Relaxed structures from a DFT study of ZnEt2 adsorbed on hydroxylated monoclinic HfO2(-111), with 2.3 terminal OH, 2.3 bridging OH and 2.3 H2O per nm²

They can include metastable forms and reference structures, such as a clean host or a free molecule. Learned potentials proposed many of the starting structures, and made any amorphous part.

A slab (C4H34Hf36O84Zn), relaxed in r2SCAN+rVV10 with the first 54 atoms held:
159
Lattice="11.8704 0 0 -4.9449 11.0328 0 0 0 35" pbc="T T F"
H 5.781 0.335 5.001
H 0.175 4.016 5.002
H 6.436 7.677 5
H 2.74 1.61 5.149
H 3.403 8.965 5.148
O 3.085 2.509 5.249
H 2.27 3.106 5.204
H 9.008 5.277 5.155
H 8.532 6.772 5.204
O 3.746 9.864 5.249
H 2.93 10.46 5.204
O -2.521 6.178 5.25
O 6.57 0.337 5.549
O 7.226 7.679 5.548
O 0.965 4.016 5.55
H 7.351 2.435 5.778
H 1.745 6.111 5.779
H -3.86 9.795 5.774
O 7.866 3.129 6.224
O 2.26 6.805 6.224
O -3.345 10.486 6.223
O 10.631 0.476 6.784
O 5.026 4.154 6.785
O -0.58 7.831 6.784
O 4.208 0.469 6.934
O -1.397 4.146 6.936
O 4.867 7.824 6.936
Hf 9.511 2.274 7.338
Hf 3.906 5.952 7.338
Hf -1.699 9.63 7.337
Hf 3.778 2.548 7.42
Hf -1.828 6.225 7.42
Hf 4.438 9.903 7.42
O 8.237 0.675 7.487
O 2.632 4.353 7.487
O -2.974 8.031 7.483
Hf 6.253 0.118 7.598
O 1.75 1.951 7.561
Hf 0.649 3.796 7.598
O 8.016 5.628 7.565
Hf 6.913 7.473 7.598
O 2.41 9.307 7.561
Hf 0.501 0.396 7.899
Hf 6.766 4.074 7.9
Hf 1.161 7.751 7.899
O 5.815 2.093 8.199
O 0.21 5.771 8.199
O 6.476 9.449 8.198
O -0.583 2.231 8.48
O 5.682 5.909 8.48
O 0.077 9.586 8.479
O 8.479 3.11 8.806
O 2.873 6.789 8.806
O -2.731 10.466 8.805
O 3.748 2.869 9.455
O -1.861 6.541 9.457
O 4.409 10.228 9.459
O 6.626 0.166 9.841
O 1.018 3.848 9.837
O 7.284 7.525 9.835
O 0.202 0.294 10.026
O 6.469 3.974 10.022
O 0.863 7.652 10.023
Hf -0.14 5.672 10.35
Hf 5.467 1.997 10.356
Hf 6.123 9.351 10.357
O 4.857 7.766 10.543
O 4.202 0.415 10.56
Hf -0.263 2.301 10.634
O -1.403 4.091 10.566
Hf 5.997 5.979 10.61
Hf 0.393 9.659 10.623
Hf 8.516 3.49 10.81
Hf 2.905 7.175 10.806
O -1.557 9.041 10.838
Hf -2.7 10.852 10.805
O 9.662 1.679 10.865
O 4.052 5.366 10.854
Hf 8.395 0.096 11.045
Hf 2.788 3.78 11.036
Hf -2.821 7.465 11.037
O 1.774 1.819 11.378
O 8.031 5.492 11.377
O 2.423 9.17 11.389
O 7.245 1.946 11.568
O 1.627 5.626 11.573
O -3.972 9.298 11.572
O 4.492 2.878 11.937
O -1.107 6.565 11.938
O 5.13 10.176 11.956
O -0.212 2.746 12.638
O 6.063 6.455 12.615
O 0.434 10.076 12.634
O 3.253 7.257 12.932
O -2.325 10.927 12.925
O 8.88 3.603 12.955
O 8.04 0.019 13.2
O 2.44 3.699 13.188
O -3.166 7.383 13.192
Hf 1.502 1.707 13.505
Hf 7.746 5.406 13.488
Hf 2.16 9.085 13.514
O 0.194 0.162 13.578
O 6.486 3.845 13.676
Hf 7.62 2.007 13.788
Hf 2.014 5.676 13.779
O 0.892 7.525 13.767
Hf -3.578 9.388 13.785
Hf -1.104 6.947 13.941
O 5.652 1.435 14.008
Hf 4.484 3.25 13.961
O 0.029 5.112 14.012
Hf 5.162 10.611 13.977
Hf -1.246 3.523 14.148
Hf 5.01 7.213 14.107
Hf -0.599 10.887 14.126
O 6.367 8.788 14.16
O 9.662 1.625 14.407
O 4.04 5.332 14.425
O -1.534 8.951 14.448
O 3.247 1.661 14.617
O 3.901 8.996 14.628
O 9.461 5.361 14.674
O 0.404 2.535 15.165
O 6.572 6.171 15.193
O 1.048 9.976 15.21
O -3.542 10.191 15.708
H 1.578 10.612 15.71
O 7.407 2.113 15.845
H 0.901 3.027 15.829
H 7.097 6.662 15.84
O 1.771 5.741 15.856
O 5.228 3.461 16.091
H 5.533 4.383 16.088
H 0.523 6.383 16.149
O -0.437 6.827 16.145
H 6.885 10.546 16.088
O 5.907 10.853 16.092
H 10.915 0.781 16.193
H 6.079 2.913 16.161
H 8.192 2.155 16.398
H 2.538 5.763 16.432
H -0.328 7.738 16.446
H -2.968 9.793 16.367
H 10.256 2.967 16.516
H 8.254 7.749 16.513
Zn -2.333 5.532 16.851
C -1.656 3.725 17.319
C 8.524 7.141 17.392
H 0.476 4.219 17.483
H 7.572 6.847 17.852
H -1.693 8.479 17.936
H 9.441 3.312 17.981
C -0.312 3.724 18.059
H 0.039 2.719 18.317
C -2.616 8.075 18.367
H -3.227 8.932 18.669
H -0.393 4.284 18.995
H -2.322 7.553 19.281

A slab (C4H34Hf36O84Zn), relaxed in r2SCAN+rVV10 with the first 54 atoms held:
159
Lattice="11.8704 0 0 -4.9449 11.0328 0 0 0 35" pbc="T T F"
H 5.781 0.335 5.001
H 0.175 4.016 5.002
H 6.436 7.677 5
H 2.74 1.61 5.149
H 3.403 8.965 5.148
O 3.085 2.509 5.249
H 2.27 3.106 5.204
H 9.008 5.277 5.155
H 8.532 6.772 5.204
O 3.746 9.864 5.249
H 2.93 10.46 5.204
O -2.521 6.178 5.25
O 6.57 0.337 5.549
O 7.226 7.679 5.548
O 0.965 4.016 5.55
H 7.351 2.435 5.778
H 1.745 6.111 5.779
H -3.86 9.795 5.774
O 7.866 3.129 6.224
O 2.26 6.805 6.224
O -3.345 10.486 6.223
O 10.631 0.476 6.784
O 5.026 4.154 6.785
O -0.58 7.831 6.784
O 4.208 0.469 6.934
O -1.397 4.146 6.936
O 4.867 7.824 6.936
Hf 9.511 2.274 7.338
Hf 3.906 5.952 7.338
Hf -1.699 9.63 7.337
Hf 3.778 2.548 7.42
Hf -1.828 6.225 7.42
Hf 4.438 9.903 7.42
O 8.237 0.675 7.487
O 2.632 4.353 7.487
O -2.974 8.031 7.483
Hf 6.253 0.118 7.598
O 1.75 1.951 7.561
Hf 0.649 3.796 7.598
O 8.016 5.628 7.565
Hf 6.913 7.473 7.598
O 2.41 9.307 7.561
Hf 0.501 0.396 7.899
Hf 6.766 4.074 7.9
Hf 1.161 7.751 7.899
O 5.815 2.093 8.199
O 0.21 5.771 8.199
O 6.476 9.449 8.198
O -0.583 2.231 8.48
O 5.682 5.909 8.48
O 0.077 9.586 8.479
O 8.479 3.11 8.806
O 2.873 6.789 8.806
O -2.731 10.466 8.805
O 3.744 2.856 9.449
O -1.865 6.538 9.463
O 4.411 10.219 9.458
O 6.617 0.159 9.846
O 1.014 3.844 9.83
O 7.29 7.533 9.845
O 0.204 0.285 10.027
O 6.47 3.976 10.02
O 0.859 7.655 10.027
Hf 5.466 1.994 10.354
Hf -0.144 5.674 10.356
Hf 6.123 9.349 10.354
O 4.859 7.767 10.541
O 4.205 0.413 10.598
Hf -0.266 2.293 10.607
O -1.406 4.09 10.571
Hf 6 5.982 10.611
Hf 0.386 9.658 10.667
O 9.657 1.671 10.84
Hf 8.51 3.484 10.805
O 4.055 5.369 10.838
Hf 2.903 7.178 10.802
O -1.571 9.039 10.831
Hf -2.689 10.843 10.815
Hf 8.387 0.094 11.036
Hf 2.792 3.79 11.016
Hf -2.814 7.454 11.054
O 1.782 1.809 11.367
O 8.035 5.486 11.385
O 2.422 9.173 11.384
O 7.232 1.938 11.559
O 1.631 5.626 11.557
O -3.977 9.304 11.611
O 4.502 2.905 11.921
O -1.1 6.582 11.95
O 5.14 10.177 11.956
O -0.224 2.713 12.599
O 6.068 6.463 12.615
O 0.388 9.988 12.698
O 8.847 3.545 12.924
O 3.251 7.238 12.921
O -2.325 10.919 12.98
O 2.441 3.7 13.149
O 8.048 0.024 13.181
O -3.167 7.376 13.21
Hf 1.489 1.728 13.469
Hf 7.757 5.388 13.496
Hf 2.139 9.057 13.507
O 0.179 0.188 13.627
O 6.481 3.844 13.708
Hf 7.598 1.991 13.787
Hf 2.004 5.655 13.777
Hf -3.603 9.389 13.765
Hf 4.471 3.261 13.942
O 0.024 5.074 13.906
O 0.912 7.469 13.86
O 5.617 1.441 13.966
Hf -1.11 6.875 13.989
Hf 5.135 10.612 13.963
Hf -1.265 3.507 14.082
Hf 5.005 7.207 14.1
O 6.374 8.803 14.198
Hf -0.595 10.917 14.28
O 4.054 5.343 14.432
O 9.648 1.629 14.455
O -1.587 8.899 14.539
O 3.204 1.705 14.605
O 9.472 5.285 14.612
O 3.91 8.987 14.602
O 1.164 9.96 15.146
O 0.39 2.615 15.181
O 6.604 6.203 15.209
H 0.916 3.321 15.604
O 7.35 2.057 15.845
O 1.738 5.267 15.819
H 7.136 6.739 15.807
O -3.566 10.191 15.794
H 1.637 10.434 15.836
H 1.523 0.105 15.916
O 5.194 3.438 16.094
H 5.502 4.359 16.104
O -0.454 6.567 16.126
O 5.771 10.799 16.14
H 10.841 0.723 16.227
H 6.044 2.887 16.165
H 0.446 6.12 16.201
H 6.697 10.418 16.163
H 4.881 0.813 16.308
H 2.545 5.258 16.341
H 8.13 2.06 16.402
Zn -1.775 9.409 16.584
H -0.614 7.191 16.846
C 4.219 0.134 16.873
H 2.614 1.604 17.003
H -2.785 7.166 17.329
H -0.008 10.694 17.559
C 3.263 1.032 17.671
C -2.364 8.022 17.874
H 7.615 9.064 18.235
H 2.625 0.453 18.344
H 3.8 1.765 18.28
H -1.572 7.592 18.501
C -3.438 8.611 18.801
H -3.027 9.393 19.444
H 7.992 7.856 19.461

A slab (C4H34Hf36O84Zn), relaxed in r2SCAN+rVV10 with the first 54 atoms held:
159
Lattice="11.8704 0 0 -4.9449 11.0328 0 0 0 35" pbc="T T F"
H 5.781 0.335 5.001
H 0.175 4.016 5.002
H 6.436 7.677 5
H 2.74 1.61 5.149
H 3.403 8.965 5.148
O 3.085 2.509 5.249
H 2.27 3.106 5.204
H 9.008 5.277 5.155
H 8.532 6.772 5.204
O 3.746 9.864 5.249
H 2.93 10.46 5.204
O -2.521 6.178 5.25
O 6.57 0.337 5.549
O 7.226 7.679 5.548
O 0.965 4.016 5.55
H 7.351 2.435 5.778
H 1.745 6.111 5.779
H -3.86 9.795 5.774
O 7.866 3.129 6.224
O 2.26 6.805 6.224
O -3.345 10.486 6.223
O 10.631 0.476 6.784
O 5.026 4.154 6.785
O -0.58 7.831 6.784
O 4.208 0.469 6.934
O -1.397 4.146 6.936
O 4.867 7.824 6.936
Hf 9.511 2.274 7.338
Hf 3.906 5.952 7.338
Hf -1.699 9.63 7.337
Hf 3.778 2.548 7.42
Hf -1.828 6.225 7.42
Hf 4.438 9.903 7.42
O 8.237 0.675 7.487
O 2.632 4.353 7.487
O -2.974 8.031 7.483
Hf 6.253 0.118 7.598
O 1.75 1.951 7.561
Hf 0.649 3.796 7.598
O 8.016 5.628 7.565
Hf 6.913 7.473 7.598
O 2.41 9.307 7.561
Hf 0.501 0.396 7.899
Hf 6.766 4.074 7.9
Hf 1.161 7.751 7.899
O 5.815 2.093 8.199
O 0.21 5.771 8.199
O 6.476 9.449 8.198
O -0.583 2.231 8.48
O 5.682 5.909 8.48
O 0.077 9.586 8.479
O 8.479 3.11 8.806
O 2.873 6.789 8.806
O -2.731 10.466 8.805
O 3.748 2.868 9.455
O -1.863 6.535 9.456
O 4.408 10.224 9.458
O 6.626 0.166 9.843
O 1.016 3.849 9.837
O 7.282 7.522 9.835
O 0.2 0.294 10.026
O 6.471 3.973 10.022
O 0.863 7.65 10.022
Hf -0.139 5.672 10.35
Hf 5.466 1.998 10.357
Hf 6.123 9.349 10.356
O 4.858 7.763 10.55
O 4.204 0.416 10.568
Hf -0.263 2.301 10.638
O -1.402 4.09 10.574
Hf 5.997 5.977 10.613
Hf 0.393 9.656 10.622
Hf 8.518 3.49 10.812
O 4.05 5.366 10.848
Hf 2.905 7.172 10.809
O -1.56 9.041 10.829
Hf -2.701 10.852 10.8
O 9.661 1.677 10.865
Hf 8.395 0.093 11.043
Hf 2.786 3.784 11.036
Hf -2.822 7.465 11.033
O 1.777 1.82 11.371
O 8.03 5.488 11.383
O 2.424 9.165 11.39
O 7.245 1.949 11.571
O 1.626 5.625 11.575
O -3.973 9.297 11.567
O 4.499 2.897 11.934
O -1.105 6.574 11.934
O 5.128 10.172 11.955
O -0.214 2.732 12.645
O 6.055 6.436 12.624
O 0.429 10.054 12.632
O 3.25 7.247 12.938
O -2.328 10.924 12.917
O 8.882 3.602 12.967
O 8.038 0.012 13.194
O 2.438 3.695 13.188
O -3.173 7.384 13.182
Hf 1.501 1.696 13.496
Hf 7.751 5.404 13.499
Hf 2.157 9.078 13.515
O 0.188 0.154 13.561
O 6.498 3.834 13.731
Hf 7.613 1.993 13.785
Hf 2.006 5.67 13.794
O 0.895 7.519 13.788
Hf -3.584 9.386 13.776
Hf -1.116 6.942 13.937
O 5.637 1.427 13.957
Hf 4.48 3.244 13.959
O 0.018 5.108 13.995
Hf 5.159 10.605 13.975
Hf 5.007 7.203 14.115
Hf -0.604 10.883 14.117
Hf -1.246 3.517 14.161
O 6.364 8.783 14.166
O 9.65 1.62 14.42
O 4.035 5.326 14.448
O -1.542 8.949 14.439
O 3.247 1.658 14.615
O 3.9 8.992 14.629
O -2.415 5.391 14.683
O 0.416 2.493 15.16
O 6.58 6.176 15.207
O 1.044 9.99 15.211
O -3.533 10.214 15.688
H 1.568 10.661 15.675
O 7.339 1.907 15.848
H 0.932 2.986 15.807
H 7.105 6.684 15.84
O 1.726 5.683 15.868
H 10.944 0.811 16.136
O 5.217 3.398 16.108
H 5.563 4.305 16.118
H 6.894 10.566 16.079
O 5.919 10.879 16.084
H 6.033 2.808 16.177
H 0.476 6.432 16.166
O -0.435 6.942 16.151
H -0.223 7.875 16.299
H -2.945 9.831 16.343
H 8.122 1.882 16.405
H 9.672 3.362 16.404
H -0.65 4.283 16.408
H 2.502 5.706 16.433
H 8.002 7.913 16.66
C -1.54 4.02 17.003
Zn -2.439 5.76 16.994
C 8.405 7.346 17.512
H -1.775 8.714 17.8
H -0.529 2.341 18.007
H 7.529 7.035 18.093
C -1.086 3.256 18.243
C -2.639 8.331 18.353
H -3.226 9.196 18.68
H 9.933 2.967 18.862
H -0.436 3.876 18.863
H -2.237 7.858 19.252

A slab (C4H34Hf36O84Zn), relaxed in r2SCAN+rVV10 with the first 54 atoms held:
159
Lattice="11.8704 0 0 -4.9449 11.0328 0 0 0 35" pbc="T T F"
H 5.781 0.335 5.001
H 0.175 4.016 5.002
H 6.436 7.677 5
H 2.74 1.61 5.149
H 3.403 8.965 5.148
O 3.085 2.509 5.249
H 2.27 3.106 5.204
H 9.008 5.277 5.155
H 8.532 6.772 5.204
O 3.746 9.864 5.249
H 2.93 10.46 5.204
O -2.521 6.178 5.25
O 6.57 0.337 5.549
O 7.226 7.679 5.548
O 0.965 4.016 5.55
H 7.351 2.435 5.778
H 1.745 6.111 5.779
H -3.86 9.795 5.774
O 7.866 3.129 6.224
O 2.26 6.805 6.224
O -3.345 10.486 6.223
O 10.631 0.476 6.784
O 5.026 4.154 6.785
O -0.58 7.831 6.784
O 4.208 0.469 6.934
O -1.397 4.146 6.936
O 4.867 7.824 6.936
Hf 9.511 2.274 7.338
Hf 3.906 5.952 7.338
Hf -1.699 9.63 7.337
Hf 3.778 2.548 7.42
Hf -1.828 6.225 7.42
Hf 4.438 9.903 7.42
O 8.237 0.675 7.487
O 2.632 4.353 7.487
O -2.974 8.031 7.483
Hf 6.253 0.118 7.598
O 1.75 1.951 7.561
Hf 0.649 3.796 7.598
O 8.016 5.628 7.565
Hf 6.913 7.473 7.598
O 2.41 9.307 7.561
Hf 0.501 0.396 7.899
Hf 6.766 4.074 7.9
Hf 1.161 7.751 7.899
O 5.815 2.093 8.199
O 0.21 5.771 8.199
O 6.476 9.449 8.198
O -0.583 2.231 8.48
O 5.682 5.909 8.48
O 0.077 9.586 8.479
O 8.479 3.11 8.806
O 2.873 6.789 8.806
O -2.731 10.466 8.805
O 3.748 2.869 9.455
O -1.86 6.542 9.456
O 4.409 10.228 9.458
O 6.626 0.166 9.841
O 1.018 3.848 9.837
O 7.283 7.526 9.834
O 0.202 0.295 10.026
O 6.469 3.973 10.022
O 0.864 7.652 10.023
Hf 5.466 1.997 10.357
Hf -0.139 5.672 10.35
Hf 6.123 9.351 10.357
O 4.857 7.766 10.544
O 4.202 0.415 10.56
Hf -0.263 2.302 10.635
O -1.403 4.091 10.565
Hf 5.997 5.979 10.61
Hf 0.394 9.659 10.623
Hf 8.517 3.49 10.809
Hf 2.905 7.175 10.807
O -1.556 9.041 10.838
Hf -2.7 10.853 10.804
O 9.662 1.679 10.864
O 4.051 5.366 10.853
Hf 8.395 0.096 11.044
Hf 2.788 3.781 11.037
Hf -2.82 7.466 11.035
O 1.774 1.82 11.378
O 8.031 5.493 11.374
O 2.424 9.17 11.389
O 7.245 1.947 11.568
O 1.627 5.626 11.575
O -3.972 9.299 11.57
O 4.491 2.878 11.938
O -1.108 6.564 11.938
O 5.131 10.179 11.955
O -0.212 2.748 12.639
O 6.061 6.451 12.615
O 0.435 10.077 12.633
O 3.254 7.255 12.935
O -2.325 10.928 12.925
O 8.881 3.603 12.955
O 8.039 0.019 13.2
O 2.441 3.701 13.191
O -3.165 7.383 13.19
Hf 1.502 1.709 13.504
Hf 7.746 5.405 13.483
Hf 2.161 9.085 13.514
O 0.196 0.163 13.583
O 6.486 3.845 13.676
Hf 7.621 2.007 13.787
Hf 2.014 5.678 13.786
O 0.89 7.526 13.764
Hf -3.579 9.388 13.783
Hf -1.104 6.949 13.941
O 5.653 1.436 14.009
Hf 4.485 3.251 13.962
O 0.029 5.114 14.018
Hf 5.161 10.611 13.976
Hf 5.013 7.213 14.11
Hf -0.597 10.887 14.124
Hf -1.246 3.522 14.151
O 6.364 8.789 14.151
O 9.663 1.623 14.405
O 4.043 5.333 14.433
O -1.535 8.953 14.445
O 3.247 1.66 14.618
O 3.901 8.995 14.628
O 9.459 5.362 14.673
O 0.407 2.536 15.164
O 6.59 6.179 15.19
O 1.049 9.977 15.209
O -3.555 10.165 15.715
H 1.579 10.612 15.708
O 7.409 2.117 15.844
H 0.902 3.024 15.831
H 7.141 6.648 15.833
O 1.769 5.759 15.859
O 5.227 3.456 16.093
H 5.526 4.38 16.096
O -0.455 6.835 16.149
H 6.877 10.529 16.09
O 5.9 10.841 16.093
H 10.91 0.767 16.206
H 6.082 2.912 16.162
H 0.505 6.402 16.155
H 8.193 2.159 16.397
H 2.536 5.78 16.435
H -2.991 9.744 16.369
H 10.26 2.897 16.509
H -0.359 7.744 16.459
H 8.271 7.761 16.648
Zn -2.377 5.468 16.831
C 10.196 3.668 17.296
H 0.444 4.217 17.473
C 8.554 7.085 17.471
H 6.551 6.32 17.945
H 9.426 3.253 17.961
C -0.338 3.712 18.049
H -2.54 7.653 18.003
H 0.036 2.72 18.325
C 7.359 6.891 18.414
H 6.927 7.838 18.753
H -0.44 4.284 18.975
H 7.651 6.33 19.304

A slab (C4H34Hf36O84Zn), relaxed in r2SCAN+rVV10 with the first 54 atoms held:
159
Lattice="11.8704 0 0 -4.9449 11.0328 0 0 0 35" pbc="T T F"
H 5.781 0.335 5.001
H 0.175 4.016 5.002
H 6.436 7.677 5
H 2.74 1.61 5.149
H 3.403 8.965 5.148
O 3.085 2.509 5.249
H 2.27 3.106 5.204
H 9.008 5.277 5.155
H 8.532 6.772 5.204
O 3.746 9.864 5.249
H 2.93 10.46 5.204
O -2.521 6.178 5.25
O 6.57 0.337 5.549
O 7.226 7.679 5.548
O 0.965 4.016 5.55
H 7.351 2.435 5.778
H 1.745 6.111 5.779
H -3.86 9.795 5.774
O 7.866 3.129 6.224
O 2.26 6.805 6.224
O -3.345 10.486 6.223
O 10.631 0.476 6.784
O 5.026 4.154 6.785
O -0.58 7.831 6.784
O 4.208 0.469 6.934
O -1.397 4.146 6.936
O 4.867 7.824 6.936
Hf 9.511 2.274 7.338
Hf 3.906 5.952 7.338
Hf -1.699 9.63 7.337
Hf 3.778 2.548 7.42
Hf -1.828 6.225 7.42
Hf 4.438 9.903 7.42
O 8.237 0.675 7.487
O 2.632 4.353 7.487
O -2.974 8.031 7.483
Hf 6.253 0.118 7.598
O 1.75 1.951 7.561
Hf 0.649 3.796 7.598
O 8.016 5.628 7.565
Hf 6.913 7.473 7.598
O 2.41 9.307 7.561
Hf 0.501 0.396 7.899
Hf 6.766 4.074 7.9
Hf 1.161 7.751 7.899
O 5.815 2.093 8.199
O 0.21 5.771 8.199
O 6.476 9.449 8.198
O -0.583 2.231 8.48
O 5.682 5.909 8.48
O 0.077 9.586 8.479
O 8.479 3.11 8.806
O 2.873 6.789 8.806
O -2.731 10.466 8.805
O 3.737 2.84 9.457
O -1.87 6.519 9.46
O 4.397 10.2 9.462
O 6.618 0.16 9.841
O 1.011 3.837 9.841
O 7.278 7.516 9.84
O 0.205 0.293 10.022
O 6.47 3.967 10.021
O 0.864 7.649 10.021
Hf 5.464 1.992 10.358
Hf -0.146 5.672 10.359
Hf 6.121 9.351 10.363
O 4.206 0.413 10.612
Hf -0.267 2.292 10.629
O -1.397 4.09 10.618
Hf 6 5.968 10.616
O 4.866 7.77 10.609
Hf 0.393 9.649 10.623
O 9.645 1.682 10.81
Hf 8.51 3.481 10.812
O 4.038 5.361 10.804
Hf 2.903 7.165 10.806
O -1.567 9.037 10.806
Hf -2.701 10.837 10.809
Hf 8.394 0.099 11.044
Hf 2.789 3.779 11.031
Hf -2.82 7.457 11.038
O 1.769 1.8 11.397
O 8.037 5.476 11.396
O 2.426 9.16 11.398
O 7.235 1.935 11.576
O 1.624 5.617 11.57
O -3.98 9.296 11.576
O 4.521 2.932 11.931
O -1.087 6.614 11.937
O 5.182 10.292 11.945
O 6.01 6.307 12.626
O 0.397 9.988 12.641
O -0.256 2.621 12.655
O 3.222 7.21 12.931
O 8.844 3.534 12.955
O -2.384 10.889 12.95
O 2.43 3.679 13.168
O -3.181 7.351 13.175
O 3.087 11.021 13.19
Hf 1.484 1.693 13.515
Hf 7.742 5.377 13.522
Hf 2.134 9.049 13.524
Hf 7.599 1.953 13.805
Hf 1.986 5.637 13.782
Hf -3.618 9.312 13.81
O 0.25 0.137 13.948
O 5.614 1.405 13.907
O 6.51 3.809 13.859
O -0.006 5.077 13.892
O 0.901 7.48 13.888
O 6.265 8.759 13.883
Hf 4.478 3.23 13.958
Hf -1.141 6.902 13.967
Hf 5.134 10.572 13.986
Hf -1.282 3.501 14.13
Hf 4.988 7.175 14.091
Hf -0.615 10.855 14.12
O 9.648 1.589 14.472
O 4.021 5.299 14.479
O -1.577 8.958 14.474
O 3.237 1.648 14.588
O 9.483 5.321 14.619
O 3.873 8.963 14.618
O 0.471 2.715 15.223
O 6.645 6.331 15.191
O 1.052 10 15.198
H 0.971 3.521 15.495
H 7.159 7.043 15.619
H 1.565 10.698 15.643
O 1.642 5.255 15.829
O -3.968 8.961 15.845
O 7.267 1.699 15.854
O 5.17 3.258 16.143
H 5.971 2.644 16.19
H 5.533 4.15 16.239
H 0.344 6.275 16.197
O -0.448 6.888 16.165
H 6.578 9.855 16.216
O 5.713 10.375 16.184
H 9.594 3.167 16.277
H -0.083 7.778 16.28
H -2.149 10.87 16.335
H 8.041 1.708 16.424
H 2.444 5.236 16.361
H -3.187 8.972 16.406
H 10.8 0.192 16.629
H 2.996 2.325 17.061
H -1.117 4.261 17.077
C 10.026 3.461 17.244
C 3.125 0.199 17.317
H 4.223 0.237 17.315
Zn 0.59 1.826 17.404
C 2.5 1.552 17.653
H 9.185 3.918 17.779
H 9.887 1.41 17.921
C 10.612 2.233 17.942
H -2.107 10.452 18.029
H 2.722 1.788 18.701
H 10.727 2.451 19.011

The free adsorbate (C4H10Zn), relaxed in r2SCAN+rVV10:
15
C4H10Zn
Zn -0.571 -0.274 -0.404
C -0.708 2.497 0.516
C -1.404 1.468 -0.385
H -1.214 3.467 0.496
H -0.681 2.172 1.558
H 0.327 2.67 0.21
H -1.446 1.841 -1.414
H -2.448 1.347 -0.075
C 1.697 -2.023 0.185
C 0.282 -2.006 -0.41
H 1.702 -1.7 1.228
H 2.139 -3.023 0.158
H 2.374 -1.359 -0.357
H 0.308 -2.372 -1.442
H -0.359 -2.707 0.134
